Relaxed point defects in Al2SbAs (I-42d)

Each is one defect in a periodic cell, named by the atoms that it adds and removes. Nearby atoms may have rearranged, and its site needn't be the most stable one. Unless it was free, the lattice is the bulk crystal's, which may come from another functional.

One interstitial As atom (Al24As13Sb12, charge -3), loosely relaxed in r2SCAN+rVV10:
49
Lattice="2.9571 -8.8713 -5.8919 2.9571 8.8713 -5.8919 8.8713 -2.9571 5.8919" pbc="T T T"
Sb 6.09 -2.814 -8.627
Al 4.74 0.962 -7.623
Al 4.417 -4.623 -7.498
Al 7.555 -1.209 -7.225
Sb 3.226 2.605 -6.418
As 5.929 -5.934 -5.969
As 5.823 5.895 -5.907
Sb 14.713 -3.142 -5.768
Sb 8.884 -2.907 -5.802
As 6.015 -0.031 -5.805
As 11.762 -0.018 -5.769
Al 4.207 4.365 -4.609
Al 4.642 -7.452 -4.521
Al 13.041 -4.894 -4.478
Al 7.233 -4.479 -4.421
Al 4.569 -1.484 -4.409
Al 7.236 1.53 -4.358
Al 10.532 -1.527 -4.259
As 5.715 3.018 -3.138
Sb 3.057 -5.979 -3.033
Sb 8.961 -5.934 -2.982
As 11.906 -3.182 -3.036
Sb 2.906 0.078 -3.031
As 5.982 -8.823 -2.944
As 5.885 -2.994 -2.933
Sb 8.845 0 -2.869
As 11.769 2.921 -2.871
Al 7.077 4.464 -1.728
Al 7.466 -7.519 -1.464
Al 1.465 -1.588 -1.514
Al 4.462 1.638 -1.545
Al 4.392 -4.3 -1.446
Al 10.353 -4.256 -1.434
Al 7.349 -1.652 -1.436
Al 10.261 1.626 -1.278
Al 10.237 -10.339 -1.245
As 8.482 3.164 -0.359
Sb 11.821 -5.956 0
Sb 5.945 -5.895 0.022
As 8.892 -2.898 0.04
Sb 5.933 0.066 0.001
As 10.343 1.38 1.203
Al 10.248 -1.179 1.349
Al 4.257 -1.443 1.395
Al 7.798 1.488 1.426
Al 7.571 -4.398 1.527
Al 10.176 -7.403 1.55
Sb 5.856 -2.896 2.904
As 8.675 -0.203 3.163

One interstitial Sb atom (Al24As12Sb13, charge +1), loosely relaxed in r2SCAN+rVV10:
49
Lattice="2.9571 -8.8713 -5.8919 2.9571 8.8713 -5.8919 8.8713 -2.9571 5.8919" pbc="T T T"
As 8.86 -0.057 -8.884
Sb 5.383 -2.729 -8.408
Al 7.385 -1.313 -7.367
Al 4.483 1.358 -7.386
Al 4.213 -4.731 -7.207
Sb 8.889 -2.955 -5.972
As 5.878 -5.939 -5.89
As 5.883 0.004 -5.913
As 11.811 -0.017 -5.897
Sb 8.876 2.909 -5.931
Sb 14.759 -2.978 -5.846
Sb 3.206 5.385 -5.024
Al 5.457 4.366 -4.626
Al 7.298 -4.452 -4.52
Al 7.21 1.459 -4.455
Al 4.579 -7.418 -4.409
Al 4.562 -1.484 -4.445
Al 10.408 -1.402 -4.442
Al 12.928 -4.277 -4.34
As 6.045 -2.918 -3.113
Sb 2.981 -5.884 -2.964
Sb 8.813 0.05 -2.971
Sb 8.892 5.868 -2.963
Sb 8.836 -5.915 -2.946
As 11.677 -2.785 -2.893
Sb 2.9 -0.067 -2.934
As 5.968 2.857 -2.871
As 11.799 2.928 -2.897
Al 4.687 -4.309 -1.686
Al 7.384 -7.605 -1.497
Al 10.292 -4.256 -1.468
Al 7.383 -1.616 -1.505
Al 4.329 1.607 -1.494
Al 10.26 1.659 -1.454
Al 7.41 4.276 -1.481
Al 10.309 -10.239 -1.448
Al 1.462 -1.724 -1.391
As 3.39 -2.865 -0.268
Sb 11.61 -0.188 -0.058
As 8.787 -2.988 -0.007
Sb 5.936 0.063 -0.049
As 8.806 2.997 0.044
Sb 11.699 -5.907 0.07
Al 10.112 -7.416 1.519
Al 7.54 -4.503 1.466
Al 4.404 -1.436 1.462
Al 7.515 1.506 1.488
Al 10.069 -1.59 1.551
As 8.783 -0.04 2.947

One interstitial Sb atom (Al24As12Sb13, charge +3), relaxed in r2SCAN+rVV10:
49
Lattice="2.9571 -8.8713 -5.8919 2.9571 8.8713 -5.8919 8.8713 -2.9571 5.8919" pbc="T T T"
Sb 5.916 2.935 -8.852
Sb 5.86 -2.958 -8.704
Al 4.49 1.305 -7.384
Al 4.352 -4.689 -7.298
Al 7.459 -1.281 -7.346
Sb 2.96 -8.788 -5.88
As 5.916 -5.926 -5.881
Sb 8.844 -3.003 -5.894
As 5.915 -0.027 -5.919
As 11.804 -0.009 -5.886
Sb 8.873 2.94 -5.887
As 5.912 5.873 -5.855
Sb 2.934 5.92 -5.797
Al 10.467 -1.484 -4.464
Al 7.225 1.456 -4.465
Al 4.654 -7.383 -4.366
Al 7.211 -4.446 -4.39
Al 4.633 -1.516 -4.445
Al 13.004 -4.283 -4.266
Al 4.686 4.279 -4.256
Sb 3.071 0.1 -3.053
Sb 8.75 -0.12 -3.023
Sb 8.852 5.874 -2.954
As 5.942 -8.871 -2.934
Sb 8.867 -5.91 -2.948
As 5.884 -2.976 -2.928
As 11.711 -2.857 -2.848
As 6 2.849 -2.848
Al 10.227 1.482 -1.657
Al 1.64 -1.503 -1.629
Al 10.252 -10.194 -1.5
Al 7.406 -7.543 -1.469
Al 4.433 -4.331 -1.488
Al 7.414 4.293 -1.454
Al 10.3 -4.299 -1.438
Al 7.339 -1.691 -1.432
Al 4.452 1.617 -1.397
Sb 11.825 -5.905 -0.001
As 8.843 -2.977 0.016
Sb 11.809 -0.087 0.019
Sb 5.911 -0.034 0.031
As 8.866 2.942 0.05
Al 10.222 -7.443 1.439
Al 7.528 -4.442 1.47
Al 4.277 -1.477 1.514
Al 10.106 -1.505 1.501
Al 7.524 1.436 1.529
As 8.914 -5.923 2.915
As 8.833 -0.043 2.979

One interstitial Sb atom (Al24As12Sb13, charge -1), relaxed in r2SCAN+rVV10:
49
Lattice="2.9571 -8.8713 -5.8919 2.9571 8.8713 -5.8919 8.8713 -2.9571 5.8919" pbc="T T T"
Sb 5.913 -2.972 -8.882
As 8.785 -0.04 -8.876
Al 4.374 -4.532 -7.425
Al 7.361 -1.359 -7.375
Al 4.489 1.368 -7.411
As 5.766 -5.887 -5.976
Sb 8.888 -2.988 -5.924
As 5.908 0.013 -5.922
Sb 8.782 2.921 -5.871
Sb 2.997 2.972 -5.912
Al 4.54 -7.391 -4.454
Al 7.141 -4.43 -4.523
Al 13.189 -4.444 -4.479
Al 10.535 -1.419 -4.541
Al 4.493 -1.352 -4.442
Al 7.175 1.462 -4.361
Al 4.634 4.432 -4.424
Sb 8.467 -6.896 -4.178
As 5.77 -2.919 -3.123
As 11.922 -2.866 -3.068
Sb 2.949 -5.861 -3.007
Sb 8.888 -0.068 -2.994
Sb 3.005 0.093 -2.85
As 5.878 2.928 -2.886
Sb 8.349 -4.97 -2.144
Al 7.59 -2.047 -1.719
Al 10.314 -10.178 -1.555
Al 7.359 -7.488 -1.638
Al 10.424 1.606 -1.579
Al 4.429 -4.244 -1.512
Al 1.485 -1.624 -1.521
Al 7.409 4.266 -1.515
Al 10.59 -4.034 -1.395
Al 4.534 1.643 -1.245
Sb 6.11 -0.348 -0.302
As 8.859 -8.792 -0.146
As 8.98 2.953 -0.133
Sb 11.851 -5.857 -0.049
As 2.951 -2.943 -0.028
As 9.025 -2.857 0.147
Al 7.836 1.185 1.091
Al 10.199 -7.361 1.363
Al 7.568 -4.43 1.403
Al 4.318 -1.429 1.398
Al 10.288 -1.373 1.607
As 8.907 -5.909 2.858
Sb 5.904 -2.959 2.881
As 8.864 0.039 2.941
Sb 8.845 -2.94 5.812

One interstitial Sb atom (Al24As12Sb13, charge -3), loosely relaxed in r2SCAN+rVV10:
49
Lattice="2.9571 -8.8713 -5.8919 2.9571 8.8713 -5.8919 8.8713 -2.9571 5.8919" pbc="T T T"
Sb 5.861 -0.045 -11.636
Sb 5.909 -2.964 -8.809
Al 5.105 0.746 -7.966
Al 7.124 -1.046 -7.454
Al 4.418 -4.66 -7.372
Sb 3.839 3.036 -6.926
Sb 8.694 -2.801 -5.964
As 5.938 -5.944 -5.896
Sb 8.772 2.927 -5.877
As 5.809 -0.013 -5.664
As 11.691 0.053 -5.748
Al 4.464 4.349 -4.631
Al 4.639 -7.434 -4.397
Al 13.03 -4.556 -4.412
Al 7.267 -4.434 -4.431
Al 10.386 -1.506 -4.369
Al 4.542 -1.544 -4.302
Al 7.182 1.458 -4.324
Sb 3.092 -5.734 -3.13
Sb 8.958 -5.94 -3.018
As 11.784 -2.982 -3.003
As 5.81 3.016 -3.029
As 5.959 -8.845 -2.899
As 5.939 -2.994 -2.895
Sb 2.902 -0.047 -2.858
Sb 8.865 0.019 -2.876
Sb 8.802 5.963 -2.911
Al 7.418 -7.479 -1.469
Al 10.36 -4.276 -1.49
Al 10.395 1.643 -1.455
Al 4.439 1.669 -1.517
Al 7.184 4.412 -1.509
Al 4.4 -4.21 -1.412
Al 1.423 -1.628 -1.383
Al 7.377 -1.609 -1.448
Al 10.163 -10.265 -1.192
As 8.735 3.084 -0.199
Sb 11.816 -5.909 -0.017
As 8.77 -3.057 -0.025
Sb 5.957 0.084 -0.011
As 2.963 -2.871 0.088
Sb 10.684 0.49 0.953
Al 7.801 1.425 1.416
Al 10.125 -7.288 1.5
Al 7.422 -4.428 1.483
Al 4.327 -1.363 1.488
Al 9.852 -1.753 1.745
As 8.808 -5.805 2.946
As 8.63 -0.138 3.239

One interstitial Sb atom (Al24As12Sb13, charge +2, atomic moments summing to 0.4 μB), loosely relaxed in r2SCAN+rVV10:
49
Lattice="2.9571 -8.8713 -5.8919 2.9571 8.8713 -5.8919 8.8713 -2.9571 5.8919" pbc="T T T"
Sb 5.895 0.001 -11.741
As 8.868 -0.038 -8.858
Sb 5.485 -2.736 -8.473
Al 4.527 1.299 -7.441
Al 4.288 -4.738 -7.258
Al 7.419 -1.28 -7.335
As 5.902 -5.941 -5.882
Sb 8.866 -2.952 -5.916
As 5.917 0.022 -5.884
As 11.819 -0.007 -5.902
Sb 8.868 2.926 -5.903
Sb 3.131 5.662 -5.238
Al 5.163 3.968 -4.802
Al 7.262 -4.448 -4.459
Al 4.602 -1.492 -4.451
Al 4.608 -7.411 -4.4
Al 10.42 -1.386 -4.443
Al 7.223 1.485 -4.392
Al 12.887 -4.264 -4.336
Sb 2.981 -5.893 -2.988
As 5.996 -2.924 -3.031
Sb 2.977 -0.026 -2.964
Sb 8.884 5.862 -2.954
Sb 8.841 -5.914 -2.935
As 11.663 -2.788 -2.885
Sb 8.829 0.036 -2.925
As 5.927 2.89 -2.836
Al 4.596 -4.313 -1.615
Al 10.294 -10.227 -1.474
Al 7.383 -7.58 -1.481
Al 10.303 -4.271 -1.462
Al 1.499 -1.635 -1.511
Al 7.385 -1.631 -1.466
Al 10.293 1.688 -1.487
Al 7.386 4.312 -1.47
Al 4.377 1.586 -1.44
As 3.169 -2.966 -0.141
Sb 11.775 -5.906 0.023
As 8.84 -2.966 0.002
Sb 11.764 -0.152 -0.037
Sb 5.895 -0.019 0.002
As 8.777 2.976 0.045
Al 10.156 -7.405 1.472
Al 7.548 -4.465 1.456
Al 10.128 -1.559 1.547
Al 4.322 -1.502 1.507
Al 7.488 1.463 1.503
As 8.878 -5.921 2.944
As 8.812 -0.047 2.945

One interstitial Sb atom (Al24As12Sb13, charge -2, atomic moments summing to 0.2 μB), relaxed in r2SCAN+rVV10:
49
Lattice="2.9571 -8.8713 -5.8919 2.9571 8.8713 -5.8919 8.8713 -2.9571 5.8919" pbc="T T T"
Sb 5.9 -2.974 -8.889
As 8.78 -0.043 -8.884
Al 4.358 -4.54 -7.433
Al 7.355 -1.365 -7.379
Al 4.495 1.367 -7.4
As 5.747 -5.885 -6.001
Sb 8.864 -2.993 -5.914
As 5.909 0.001 -5.92
Sb 8.802 2.909 -5.891
Sb 2.996 2.97 -5.913
Al 4.545 -7.38 -4.461
Al 7.108 -4.434 -4.503
Al 13.183 -4.435 -4.485
Al 10.533 -1.431 -4.543
Al 4.479 -1.36 -4.449
Al 7.19 1.464 -4.374
Al 4.636 4.429 -4.43
Sb 8.451 -6.852 -4.204
As 5.738 -2.925 -3.117
As 11.93 -2.855 -3.069
Sb 2.952 -5.861 -3.003
Sb 8.879 -0.084 -2.987
As 5.883 2.93 -2.904
Sb 3.019 0.109 -2.843
Sb 8.414 -4.918 -2.133
Al 7.388 -7.474 -1.677
Al 7.612 -2.119 -1.74
Al 10.414 1.601 -1.583
Al 10.311 -10.187 -1.535
Al 4.43 -4.252 -1.503
Al 1.493 -1.614 -1.53
Al 7.397 4.271 -1.508
Al 10.637 -3.967 -1.327
Al 4.567 1.655 -1.214
Sb 6.123 -0.394 -0.315
As 8.85 -8.8 -0.144
Sb 11.849 -5.869 -0.05
As 8.97 2.949 -0.133
As 2.946 -2.94 -0.032
As 9.027 -2.841 0.177
Al 7.82 1.162 1.07
Al 10.197 -7.372 1.366
Al 7.564 -4.421 1.397
Al 4.32 -1.429 1.395
Al 10.287 -1.355 1.623
As 8.903 -5.906 2.857
Sb 5.895 -2.964 2.89
As 8.834 0.043 2.946
Sb 8.854 -2.948 5.813

One interstitial Al atom (Al49As24Sb24, charge +3), relaxed in r2SCAN+rVV10:
97
Lattice="-8.8713 -8.8713 -5.8919 8.8713 -8.8713 -5.8919 5.9142 -5.9142 11.7837" pbc="T T T"
Al 1.649 -16.239 -10.317
Sb 0.004 -14.772 -8.86
Al -4.4 -13.144 -7.365
Al 1.459 -13.141 -7.373
Al 1.603 -18.942 -7.251
Sb -2.938 -14.78 -5.893
Sb 2.923 -14.82 -5.933
As -5.888 -11.812 -5.907
As -0.001 -11.829 -5.896
As 5.938 -11.826 -5.867
Sb 2.969 -8.871 -5.872
Al 4.611 -19.235 -4.41
Al 1.308 -16.257 -4.402
Al -1.307 -13.308 -4.42
Al 4.421 -13.306 -4.42
Al 7.357 -13.309 -4.421
Al -4.559 -10.351 -4.425
Al 1.311 -10.357 -4.437
Al 7.261 -10.234 -4.401
Al -1.303 -7.388 -4.447
Al 4.611 -7.379 -4.424
Sb 2.966 -17.743 -2.97
As 5.943 -14.79 -2.976
Sb -2.944 -11.834 -2.952
As -5.894 -8.862 -2.972
As -0.013 -8.88 -2.961
Sb -2.961 -5.93 -2.974
Sb 2.974 -5.89 -2.952
As 0 -14.783 -2.941
Sb 2.923 -11.798 -2.903
Sb 8.945 -11.818 -2.888
As 5.917 -8.846 -2.92
Al 1.603 -7.678 -1.591
Al -1.46 -4.266 -1.604
Al 4.443 -22.01 -1.459
Al -1.47 -16.11 -1.474
Al 1.461 -13.477 -1.461
Al -1.461 -10.221 -1.481
Al 4.457 -10.191 -1.468
Al -4.417 -7.554 -1.482
Al 7.414 -7.52 -1.475
Al 4.373 -16.164 -1.399
Al 7.417 -13.479 -1.349
Sb 0.068 -5.931 -0.066
As 2.967 -20.691 0.001
Sb 0.018 -17.737 -0.008
Sb 5.952 -17.743 -0.002
As -2.945 -14.785 -0.008
As 2.958 -14.767 0.01
As 8.915 -14.816 0.027
Sb 0.001 -11.837 0.01
Sb 5.913 -11.819 0.022
As -2.959 -8.9 -0.029
As 2.978 -8.885 0.021
As 8.86 -8.863 0.009
Al -1.609 -7.514 1.448
Al 4.278 -19.205 1.464
Al 1.643 -16.27 1.475
Al 7.557 -16.263 1.494
Al -1.632 -13.319 1.472
Al 4.29 -13.318 1.493
Al 10.2 -13.309 1.502
Al 1.65 -10.381 1.471
Al 7.568 -10.357 1.493
Al 4.316 -7.395 1.467
Al 1.75 -4.44 1.466
As 8.876 -17.771 2.941
As 2.971 -17.735 2.941
Sb 0.017 -14.78 2.938
Sb 11.871 -14.789 2.945
As -2.95 -11.843 2.945
As 2.972 -11.835 2.948
Sb 5.93 -8.876 2.947
Sb 5.928 -14.789 2.957
As 8.893 -11.827 2.956
Sb 0.038 -8.89 2.96
As 2.987 -5.934 2.951
Al 10.29 -16.362 4.343
Al 4.44 -16.42 4.419
Al 1.491 -13.15 4.414
Al 7.41 -13.149 4.413
Al -1.474 -10.524 4.406
Al 4.453 -10.517 4.406
Al 10.364 -10.502 4.424
Al 1.508 -7.244 4.421
Al 4.466 -4.597 4.409
Sb -2.913 -14.779 5.873
Sb 2.968 -14.779 5.885
As 0.013 -11.825 5.88
As 5.932 -11.832 5.879
Sb 2.98 -8.882 5.881
Sb 2.974 -2.986 5.903
Al 7.25 -10.354 7.331
Al 1.33 -10.345 7.338
Al 4.608 -7.392 7.335
As 5.955 -8.85 8.805
Al 7.423 -7.549 10.292

Sb in place of one Al atom (Al47As24Sb25, charge +2), relaxed in r2SCAN+rVV10:
96
Lattice="-8.8713 -8.8713 -5.8919 8.8713 -8.8713 -5.8919 5.9142 -5.9142 11.7837" pbc="T T T"
Sb 1.596 -16.258 -10.311
Sb -0.127 -14.701 -8.716
Al -4.438 -13.162 -7.379
Al 1.417 -19.11 -7.315
Al 1.527 -13.105 -7.317
Sb -2.96 -14.774 -5.881
Sb 2.951 -14.788 -5.871
As -0.009 -11.822 -5.885
As 5.907 -11.834 -5.901
Sb 2.947 -8.873 -5.886
Al -4.551 -10.396 -4.471
Al 4.581 -19.197 -4.433
Al 1.311 -16.263 -4.395
Al -1.312 -13.309 -4.412
Al 4.597 -13.305 -4.402
Al 7.181 -10.396 -4.364
Al 1.32 -10.349 -4.41
Al -1.3 -7.391 -4.42
Al 4.571 -7.394 -4.418
Sb 8.869 -11.844 -2.952
Sb -2.945 -5.915 -2.952
Sb 2.953 -17.744 -2.939
As -0.005 -14.783 -2.938
As 5.914 -14.788 -2.94
Sb -2.953 -11.83 -2.933
Sb 2.948 -11.835 -2.946
As -5.84 -8.979 -2.862
As 0 -8.869 -2.945
As 5.888 -8.874 -2.943
Sb 2.947 -5.916 -2.946
Al 4.381 -21.944 -1.528
Al -1.483 -16.104 -1.474
Al 4.421 -16.094 -1.477
Al 1.477 -13.469 -1.472
Al 7.38 -13.468 -1.464
Al -1.469 -10.186 -1.474
Al 4.418 -10.208 -1.465
Al 1.478 -7.556 -1.472
Al -1.472 -4.281 -1.466
Al 7.335 -7.621 -1.417
Al -4.399 -7.503 -1.434
Sb 5.914 -17.72 0.004
As 2.954 -14.781 0.001
As 8.873 -14.78 -0.002
Sb -5.902 -11.836 0.003
Sb 0.003 -11.827 -0.002
Sb 5.912 -11.828 0.002
As -2.947 -8.869 -0.001
As 2.954 -8.872 -0.003
As 8.862 -8.876 0.03
Sb -0.005 -5.924 -0.001
As 2.953 -2.975 -0.006
Al 4.228 -19.173 1.414
Al -1.643 -13.304 1.446
Al 1.641 -16.266 1.458
Al 7.547 -16.238 1.476
Al 4.277 -13.309 1.466
Al 10.179 -13.298 1.473
Al 1.64 -10.352 1.464
Al 7.537 -10.366 1.492
Al -1.641 -7.387 1.48
Al 4.27 -7.406 1.475
Al 1.632 -4.454 1.466
As 8.865 -17.721 2.95
Sb -0.007 -14.782 2.925
Sb 5.908 -14.777 2.949
Sb 11.83 -14.793 2.938
As -2.964 -11.82 2.915
As 2.965 -11.82 2.938
Sb 0.015 -8.867 2.942
Sb 5.914 -8.868 2.947
As 2.957 -5.914 2.939
As 2.954 -17.737 2.954
As 8.869 -11.833 2.954
Al 4.445 -16.419 4.411
Al 10.345 -16.407 4.431
Al 1.518 -13.188 4.371
Al 7.391 -13.15 4.421
Al -1.539 -10.456 4.366
Al 4.443 -10.51 4.415
Al 10.327 -10.495 4.417
Al 1.478 -7.222 4.418
Al 4.431 -4.603 4.41
As 0.073 -11.718 5.804
Sb 2.971 -14.779 5.892
As 5.913 -11.828 5.888
As 11.8 -11.825 5.892
Sb 2.963 -8.866 5.877
Sb 8.861 -8.864 5.898
As 5.907 -5.914 5.885
Al 7.234 -10.354 7.357
Al 1.361 -10.297 7.412
Al 4.601 -7.392 7.357
As 5.907 -8.877 8.834
Al 7.442 -7.593 10.262
Sb 5.791 -5.994 11.666

Al in place of one Sb atom (Al49As24Sb23, charge -2), relaxed in r2SCAN+rVV10:
96
Lattice="-8.8713 -8.8713 -5.8919 8.8713 -8.8713 -5.8919 5.9142 -5.9142 11.7837" pbc="T T T"
Al 1.574 -16.37 -10.416
Sb 0.026 -14.799 -8.864
Al 1.481 -19.068 -7.398
Al 1.457 -13.155 -7.377
Al -4.438 -13.147 -7.354
Sb -2.944 -14.794 -5.899
Sb 2.944 -14.789 -5.893
As -5.91 -11.828 -5.908
As 0 -11.819 -5.883
As 5.909 -11.829 -5.877
Sb -2.974 -8.871 -5.887
Sb 2.972 -8.869 -5.888
Al 7.299 -10.238 -4.528
Al 4.611 -19.214 -4.431
Al 1.312 -16.274 -4.429
Al -1.325 -13.304 -4.417
Al 4.59 -13.306 -4.437
Al -4.625 -10.35 -4.413
Al 1.325 -10.337 -4.419
Al -1.332 -7.392 -4.423
Al 4.622 -7.388 -4.411
As 5.913 -14.78 -2.95
Sb 8.84 -11.808 -2.972
Sb 2.961 -5.913 -2.951
Sb 2.954 -17.746 -2.95
As -0.001 -14.787 -2.944
Sb -2.962 -11.823 -2.944
Sb 2.959 -11.824 -2.946
As 0.001 -8.861 -2.942
As 5.906 -8.893 -2.937
As -5.906 -8.849 -2.936
Sb -2.958 -5.903 -2.947
Al -1.489 -16.096 -1.461
Al 4.444 -16.113 -1.479
Al 1.481 -13.46 -1.473
Al 7.408 -13.454 -1.489
Al -1.475 -10.191 -1.469
Al 4.428 -10.171 -1.465
Al -4.432 -7.552 -1.477
Al 7.396 -7.551 -1.508
Al 1.475 -7.531 -1.467
Al -1.483 -4.246 -1.481
Al 4.545 -22.079 -1.367
Al 5.915 -23.651 0
Sb 5.908 -17.758 0.002
As -2.957 -14.775 0.017
As 2.962 -14.791 -0.007
As 8.861 -14.788 -0.002
Sb 0 -11.832 0.01
Sb 5.909 -11.829 -0.002
Sb 11.82 -11.821 0.002
As -2.942 -8.851 -0.002
As 2.942 -8.862 0.014
As 8.867 -8.878 -0.017
Sb 0.004 -5.888 0.003
Al 4.267 -19.247 1.479
Al 7.552 -16.281 1.467
Al 1.625 -16.247 1.487
Al -1.634 -13.302 1.509
Al 4.275 -13.307 1.472
Al 10.201 -13.328 1.48
Al 7.552 -10.35 1.465
Al 1.627 -10.344 1.485
Al -1.622 -7.379 1.472
Al 4.277 -7.38 1.474
Al 1.644 -4.402 1.481
As 2.955 -17.744 2.946
Sb 5.912 -14.797 2.941
As -2.978 -11.815 2.937
As 2.953 -11.831 2.948
As 8.873 -11.828 2.942
Sb 5.914 -8.869 2.945
As 8.873 -17.745 2.952
Sb -0.019 -14.813 2.972
Sb 11.845 -14.753 2.975
Sb -0.008 -8.868 2.963
As 2.958 -5.903 2.952
Al 4.423 -16.422 4.426
Al 10.374 -16.426 4.413
Al 7.399 -13.161 4.412
Al 1.448 -13.146 4.416
Al -1.483 -10.535 4.419
Al 4.43 -10.505 4.421
Al 10.344 -10.504 4.433
Al 1.485 -7.233 4.426
Al 4.436 -4.587 4.433
As 0.003 -11.821 5.906
As 5.914 -11.843 5.877
As 11.82 -11.823 5.874
Sb 2.976 -8.855 5.907
Sb 8.86 -8.861 5.898
Al 1.319 -10.344 7.35
Al 7.217 -10.355 7.362
Al 4.601 -7.383 7.404
As 5.938 -8.878 8.834
Al 7.283 -7.484 10.419
